Relaxed crystal structures

AgHg2GaSe4 (I-4), relaxed in HSE06:
{"group": "I-4", "cell": {"a": 5.999, "c": 12.101}, "sites": [["Ag", "2a", 0, 0, 0], ["Hg", "2b", 0, 0, 0.5], ["Hg", "2c", 0, 0.5, 0.25], ["Ga", "2d", 0, 0.5, 0.75], ["Se", "8g", 0.23, 0.2667, 0.8685]]}

NaHg2GaSe4 (I-4), relaxed in HSE06:
{"group": "I-4", "cell": {"a": 6.022, "c": 12.473}, "sites": [["Na", "2a", 0, 0, 0], ["Hg", "2b", 0, 0, 0.5], ["Hg", "2c", 0, 0.5, 0.25], ["Ga", "2d", 0, 0.5, 0.75], ["Se", "8g", 0.2385, 0.2764, 0.864]]}

In2GaAlSb4 (I-4), relaxed in HSE06:
{"group": "I-4", "cell": {"a": 6.352, "c": 12.649}, "sites": [["Al", "2a", 0, 0, 0], ["In", "2b", 0, 0, 0.5], ["In", "2c", 0, 0.5, 0.25], ["Ga", "2d", 0, 0.5, 0.75], ["Sb", "8g", 0.2288, 0.2507, 0.8749]]}

In2GaAlAs4 (I-4), relaxed in HSE06:
{"group": "I-4", "cell": {"a": 5.898, "c": 11.728}, "sites": [["Al", "2a", 0, 0, 0], ["In", "2b", 0, 0, 0.5], ["In", "2c", 0, 0.5, 0.25], ["Ga", "2d", 0, 0.5, 0.75], ["As", "8g", 0.2251, 0.2498, 0.8752]]}

TlGa2AlAs4 (I-4), relaxed in HSE06:
{"group": "I-4", "cell": {"a": 5.818, "c": 11.59}, "sites": [["Al", "2a", 0, 0, 0], ["Ga", "2b", 0, 0, 0.5], ["Ga", "2c", 0, 0.5, 0.25], ["Tl", "2d", 0, 0.5, 0.75], ["As", "8g", 0.2654, 0.234, 0.8814]]}

CdGaAlSnAs4 (I-4), relaxed in HSE06:
{"group": "I-4", "cell": {"a": 5.889, "c": 11.727}, "sites": [["Al", "2a", 0, 0, 0], ["Cd", "2b", 0, 0, 0.5], ["Sn", "2c", 0, 0.5, 0.25], ["Ga", "2d", 0, 0.5, 0.75], ["As", "8g", 0.2272, 0.2484, 0.876]]}

Ba2TaGaAs4 (I-4), relaxed in HSE06:
{"group": "I-4", "cell": {"a": 7.44, "c": 8.692}, "sites": [["Ta", "2a", 0, 0, 0], ["Ba", "2b", 0, 0, 0.5], ["Ba", "2c", 0, 0.5, 0.25], ["Ga", "2d", 0, 0.5, 0.75], ["As", "8g", 0.1623, 0.2452, 0.8696]]}

In2GaBAs4 (I-4), relaxed in HSE06:
{"group": "I-4", "cell": {"a": 5.704, "c": 11.064}, "sites": [["B", "2a", 0, 0, 0], ["In", "2b", 0, 0, 0.5], ["In", "2c", 0, 0.5, 0.25], ["Ga", "2d", 0, 0.5, 0.75], ["As", "8g", 0.1975, 0.2209, 0.8857]]}
